Relaxed point defects in NdTa3O9 (P21/m)

Each is one defect in a periodic cell, named by the atoms that it adds and removes. Nearby atoms may have rearranged, and its site needn't be the most stable one. Unless it was free, the lattice is the bulk crystal's, which may come from another functional.

Ta in place of one O atom (Nd8O71Ta25, charge +6, atomic moments summing to 0.7 μB), loosely relaxed in r2SCAN:
104
Lattice="-0.35 7.5459 8.2093 0.35 7.5459 -8.2093 -10.8079 7.5459 -0.0037" pbc="T T T"
O -8.802 14.651 -7.206
O -6.132 10.868 -6.591
O -0.559 8.009 -6.467
Ta -7.72 15.094 -5.773
Ta -2.304 7.501 -5.703
Ta -2.304 11.363 -5.703
O -2.8 9.432 -5.648
Ta -7.77 11.511 -5.6
O -7.047 13.242 -5.471
Nd -5.027 9.433 -4.65
Nd -10.454 16.978 -4.595
O -3.79 7.278 -4.36
O -9.269 11.628 -4.411
O -3.789 11.587 -4.36
O -9.181 14.807 -4.361
O -6.733 11.073 -3.909
O -1.301 7.821 -3.85
O -1.301 11.043 -3.849
O -6.687 15.384 -3.848
Nd -0.07 5.677 -3.567
Nd -5.398 13.221 -3.574
O -8.777 9.432 -2.851
O -3.392 9.432 -2.769
O -8.806 16.978 -2.772
O -7.667 13.203 -2.561
O -2.283 5.665 -2.532
O -2.282 13.2 -2.532
Ta -8.172 15.118 -2.545
Ta -2.745 7.612 -2.445
Ta -8.177 11.263 -2.418
Ta -2.745 11.253 -2.445
O -4.501 14.687 -1.786
O -4.502 7.119 -1.748
O -4.501 11.746 -1.748
O -9.907 11.76 -1.718
O -9.913 14.662 -1.72
O -9.913 19.295 -1.72
O -1.636 3.387 -0.996
O -7.093 7.953 -0.997
O -1.569 7.993 -1.02
O -7.093 10.912 -0.996
O -1.569 10.872 -1.02
O -7.206 15.536 -0.935
O -7.206 18.42 -0.935
O -4.904 9.432 -0.16
Ta -5.307 3.921 -0.067
O -10.178 9.433 -0.139
Ta -5.307 14.943 -0.068
O -5.383 16.978 -0.077
Ta -0.065 7.335 0.009
Ta -10.796 7.644 0.021
Ta -5.398 7.58 -0.009
Ta -10.796 11.221 0.021
Ta -5.398 11.284 -0.008
Ta -0.065 11.53 0.009
O -5.962 5.667 0.096
O -5.961 13.198 0.096
O -0.529 5.616 0.226
O -0.528 13.249 0.227
Ta -7.577 16.978 0.506
O -9.094 15.238 0.894
O -9.094 18.719 0.894
O -3.759 4.117 1.001
O -3.742 7.142 0.966
O -3.742 11.722 0.967
O -9.153 11.761 1.003
O -3.759 14.748 1
O -6.482 15.543 1.618
O -0.909 3.309 1.743
O -6.318 7.997 1.73
O -0.893 7.995 1.684
O -6.318 10.868 1.73
O -0.893 10.869 1.684
Ta -2.681 7.49 2.435
Ta -8.07 11.318 2.436
Ta -2.68 11.373 2.435
O -8.601 9.433 2.517
O -3.102 9.432 2.538
O -8.375 16.978 2.505
Ta -8.12 14.9 2.609
O -7.397 13.169 2.739
O -2.019 5.659 2.757
O -2.019 13.205 2.757
Nd -10.808 16.978 3.508
Nd -5.353 9.433 3.592
O -4.103 7.272 3.822
O -9.531 11.604 3.848
O -4.103 11.593 3.822
O -9.619 14.783 3.799
O -7.083 15.339 4.3
O -1.605 7.832 4.36
O -7.037 11.027 4.361
O -1.605 11.032 4.36
Nd -0.42 5.642 4.642
Nd -5.749 13.189 4.636
O -3.719 9.432 5.454
O -8.017 13.208 5.648
Ta -3.027 7.614 5.704
Ta -8.522 11.294 5.665
Ta -3.027 11.251 5.704
Ta -8.527 15.149 5.791
O -4.851 11.723 6.424
O -10.257 14.651 6.491
O -1.986 7.932 7.213

Ta in place of one O atom (Nd8O71Ta25, charge +8, atomic moments summing to 0.8 μB), loosely relaxed in r2SCAN:
104
Lattice="-0.35 7.5459 8.2093 0.35 7.5459 -8.2093 -10.8079 7.5459 -0.0037" pbc="T T T"
O -8.799 14.661 -7.21
O -6.114 10.788 -6.64
O -0.564 8.014 -6.462
Ta -7.708 15.096 -5.791
Ta -2.302 7.506 -5.7
Ta -2.302 11.358 -5.7
O -2.816 9.432 -5.65
Ta -7.776 11.481 -5.568
O -7.055 13.216 -5.513
Nd -5.003 9.433 -4.593
Nd -10.451 16.978 -4.586
O -9.279 11.639 -4.439
O -3.789 7.286 -4.345
O -3.788 11.579 -4.345
O -9.168 14.808 -4.344
O -1.308 7.82 -3.855
O -1.308 11.045 -3.855
O -6.733 11.091 -3.92
O -6.677 15.371 -3.86
Nd -0.087 5.677 -3.56
Nd -5.393 13.225 -3.606
O -8.761 9.432 -2.867
O -3.383 9.433 -2.744
O -8.787 16.978 -2.716
Ta -8.167 15.1 -2.58
O -2.292 5.661 -2.525
O -7.645 13.198 -2.542
O -2.292 13.204 -2.524
Ta -2.751 7.599 -2.445
Ta -8.178 11.257 -2.395
Ta -2.751 11.266 -2.445
O -4.52 14.659 -1.773
O -4.514 7.115 -1.747
O -9.904 11.756 -1.721
O -4.513 11.75 -1.746
O -9.886 14.669 -1.705
O -9.886 19.287 -1.705
O -1.644 3.394 -0.989
O -7.085 7.989 -0.994
O -1.561 7.982 -1.019
O -7.084 10.875 -0.994
O -1.56 10.883 -1.019
O -7.166 15.592 -0.935
O -7.166 18.365 -0.935
O -4.828 9.433 -0.175
Ta -5.338 4.07 -0.069
O -10.177 9.433 -0.145
Ta -5.339 14.795 -0.07
O -5.403 16.979 -0.137
Ta -0.075 7.339 0.007
Ta -5.383 7.627 -0.013
Ta -10.802 7.65 0.024
Ta -10.803 11.215 0.024
Ta -5.383 11.238 -0.013
Ta -0.075 11.526 0.007
O -6.044 5.732 0.118
O -6.044 13.133 0.118
O -0.502 5.618 0.241
O -0.502 13.247 0.242
Ta -7.566 16.979 0.499
O -9.07 15.446 0.843
O -9.069 18.512 0.843
O -3.811 4.112 1.013
O -3.754 7.127 0.965
O -3.754 11.737 0.965
O -9.149 11.75 0.999
O -3.81 14.754 1.012
O -6.464 15.624 1.569
O -0.914 3.304 1.748
O -6.313 8.014 1.719
O -0.887 7.985 1.691
O -6.313 10.851 1.719
O -0.887 10.879 1.69
Ta -2.685 7.487 2.433
Ta -8.058 11.315 2.418
Ta -2.685 11.377 2.433
O -8.597 9.433 2.528
O -3.095 9.432 2.531
Ta -8.127 14.931 2.641
O -8.314 16.979 2.576
O -7.405 13.196 2.696
O -2.033 5.653 2.754
O -2.033 13.21 2.754
Nd -10.834 16.978 3.514
Nd -5.347 9.433 3.598
O -4.102 7.279 3.824
O -4.102 11.585 3.824
O -9.63 14.771 3.77
O -9.518 11.603 3.865
O -7.027 11.039 4.349
O -7.083 15.32 4.289
O -1.613 7.83 4.368
O -1.613 11.034 4.368
Nd -0.437 5.642 4.649
Nd -5.744 13.185 4.604
O -3.744 9.432 5.48
Ta -8.517 11.31 5.629
Ta -3.031 7.62 5.707
Ta -3.032 11.245 5.707
O -7.996 13.213 5.667
Ta -8.528 15.154 5.815
O -4.87 11.752 6.437
O -10.254 14.654 6.489
O -1.993 7.926 7.22

Ta in place of one Nd atom (Nd7O72Ta25, charge +2), loosely relaxed in r2SCAN:
104
Lattice="-0.35 7.5459 8.2093 0.35 7.5459 -8.2093 -10.8079 7.5459 -0.0037" pbc="T T T"
O -8.756 14.705 -7.272
O -5.954 10.928 -6.459
O -0.411 8.14 -6.276
Ta -2.261 7.537 -5.762
Ta -2.261 11.328 -5.763
Ta -7.729 11.37 -5.763
Ta -7.767 15.045 -5.756
O -2.835 9.432 -5.711
O -7.163 13.245 -5.404
Nd -5.017 9.432 -4.662
Ta -10.413 16.979 -4.705
O -3.679 7.273 -4.376
O -9.196 11.588 -4.389
O -3.68 11.592 -4.376
O -9.343 14.954 -4.425
O -1.111 8.062 -3.859
O -1.111 10.804 -3.859
O -6.785 15.457 -3.877
O -6.663 11.068 -3.841
Nd -0.007 5.685 -3.598
Nd -5.439 13.219 -3.563
O -9.119 16.979 -2.96
O -8.781 9.433 -2.788
O -3.398 9.432 -2.802
O -2.218 5.697 -2.594
O -2.219 13.168 -2.594
O -7.77 13.261 -2.64
Ta -2.713 7.625 -2.482
Ta -2.713 11.24 -2.482
Ta -8.15 11.269 -2.507
Ta -8.217 15.173 -2.482
O -9.922 11.744 -1.753
O -4.494 14.643 -1.758
O -4.451 7.137 -1.744
O -4.451 11.728 -1.744
O -9.937 14.644 -1.728
O -9.937 19.314 -1.728
O -7.098 15.488 -1.056
O -7.098 18.469 -1.056
O -7.073 7.867 -1.041
O -1.682 7.923 -0.984
O -1.682 10.942 -0.984
O -7.073 10.998 -1.041
O -1.701 3.426 -0.934
O -1.7 15.438 -0.933
O -10.355 9.432 -0.168
O -4.961 9.433 -0.137
O -10.352 16.978 -0.081
O -4.968 16.978 -0.149
Ta -5.397 3.78 -0.008
Ta -5.407 7.545 -0.006
Ta -0.021 7.537 0.017
Ta -10.77 11.323 -0.036
Ta -5.406 11.32 -0.006
Ta -0.021 11.328 0.018
Ta -5.397 15.085 -0.007
O -5.898 5.658 0.122
O -5.898 13.207 0.122
O -0.499 5.633 0.224
O -0.498 13.232 0.225
O -9.106 11.705 0.937
O -3.7 4.119 0.984
O -3.77 7.174 1.034
O -3.77 11.691 1.034
O -9.123 14.715 0.973
O -3.701 14.746 0.985
O -9.123 19.242 0.973
O -6.404 8.031 1.733
O -6.404 10.834 1.732
O -0.918 7.957 1.772
O -0.918 10.908 1.772
O -6.304 15.482 1.75
O -0.761 3.18 1.933
Ta -8.079 15.041 2.446
Ta -2.667 7.476 2.49
O -8.978 9.433 2.535
Ta -8.118 11.366 2.452
Ta -2.666 11.389 2.49
O -3.121 9.433 2.587
O -8.524 16.978 2.559
O -2 5.622 2.79
O -7.514 13.166 2.805
O -1.999 13.243 2.79
Nd -5.361 9.433 3.587
Nd -10.803 16.978 3.552
O -9.694 11.457 3.784
O -9.546 14.823 3.821
O -4.148 7.254 3.853
O -4.148 11.612 3.852
O -7.135 10.955 4.332
O -1.631 7.817 4.388
O -1.63 11.049 4.388
O -7.013 15.343 4.368
Nd -0.357 5.636 4.612
Nd -5.789 13.193 4.645
O -3.697 9.433 5.452
O -8.12 13.151 5.569
Ta -8.567 11.239 5.727
Ta -8.5 15.143 5.702
Ta -3.068 7.589 5.763
Ta -3.069 11.277 5.762
O -4.845 11.769 6.45
O -10.272 14.668 6.457
Ta -11.12 15.088 8.175

Ta in place of one Nd atom (Nd7O72Ta25, charge +1, atomic moments summing to 0.8 μB), loosely relaxed in r2SCAN:
104
Lattice="-0.35 7.5459 8.2093 0.35 7.5459 -8.2093 -10.8079 7.5459 -0.0037" pbc="T T T"
O -8.761 14.693 -7.267
O -5.961 10.924 -6.456
O -0.444 8.096 -6.339
Ta -7.734 11.373 -5.752
Ta -7.75 15.061 -5.77
Ta -2.261 7.54 -5.739
O -2.85 9.433 -5.698
Ta -2.261 11.325 -5.74
O -7.164 13.238 -5.4
Ta -10.331 16.978 -4.705
Nd -5.035 9.432 -4.647
O -3.722 7.265 -4.376
O -9.21 11.593 -4.388
O -3.722 11.6 -4.376
O -9.356 15.005 -4.438
O -1.186 7.986 -3.861
O -1.185 10.879 -3.862
O -6.749 15.415 -3.865
O -6.68 11.06 -3.841
Nd -0.011 5.698 -3.587
Nd -5.448 13.209 -3.568
O -8.978 16.979 -2.889
O -8.793 9.433 -2.792
O -3.411 9.432 -2.794
O -2.229 5.686 -2.585
O -7.775 13.249 -2.641
O -2.229 13.179 -2.585
Ta -2.706 7.624 -2.499
Ta -2.706 11.241 -2.499
Ta -8.172 11.272 -2.494
Ta -8.19 15.182 -2.47
O -4.467 7.128 -1.753
O -4.467 11.737 -1.752
O -4.494 14.646 -1.751
O -9.928 11.745 -1.749
O -9.927 14.653 -1.734
O -9.927 19.304 -1.734
O -7.079 7.87 -1.034
O -1.684 7.924 -0.992
O -1.684 10.941 -0.992
O -7.079 10.995 -1.034
O -7.085 15.479 -1.035
O -7.085 18.479 -1.035
O -1.699 3.417 -0.949
O -10.341 9.433 -0.175
O -4.957 9.432 -0.14
O -10.35 16.979 -0.092
O -4.959 16.979 -0.137
Ta -5.382 3.782 0.009
Ta -5.397 7.541 -0.03
Ta -0.02 7.54 0.007
Ta -10.794 7.55 0.002
Ta -10.794 11.315 0.002
Ta -5.397 11.323 -0.03
Ta -0.019 11.326 0.007
Ta -5.382 15.083 0.009
O -5.894 5.658 0.135
O -5.894 13.207 0.135
O -0.503 5.642 0.197
O -0.502 13.224 0.197
O -9.111 11.717 0.942
O -3.7 4.122 0.997
O -3.762 7.175 1.022
O -3.762 11.689 1.022
O -9.132 14.717 0.979
O -3.7 14.743 0.997
O -9.132 19.239 0.979
O -6.379 8.016 1.73
O -6.379 10.849 1.729
O -0.922 7.961 1.763
O -0.921 10.904 1.763
O -6.311 15.487 1.753
O -0.794 3.224 1.87
Ta -8.1 11.35 2.439
Ta -2.669 7.476 2.485
O -8.785 9.433 2.526
Ta -2.669 11.389 2.485
Ta -8.084 15.037 2.457
O -3.127 9.433 2.583
O -8.535 16.978 2.56
O -2.008 5.631 2.79
O -7.514 13.173 2.809
O -2.007 13.234 2.79
Nd -5.364 9.433 3.578
Nd -10.804 16.978 3.55
O -4.149 7.254 3.848
O -9.706 11.406 3.771
O -4.149 11.612 3.848
O -9.56 14.818 3.821
O -7.099 10.996 4.344
O -1.631 7.817 4.384
O -1.631 11.048 4.384
O -7.03 15.351 4.368
Nd -0.361 5.623 4.622
Nd -5.798 13.202 4.64
O -3.712 9.433 5.442
O -8.125 13.163 5.568
Ta -8.54 11.23 5.739
Ta -8.522 15.14 5.715
Ta -3.074 7.591 5.756
Ta -3.075 11.275 5.755
O -4.845 11.765 6.458
O -10.278 14.667 6.46
O -2.049 7.902 7.26
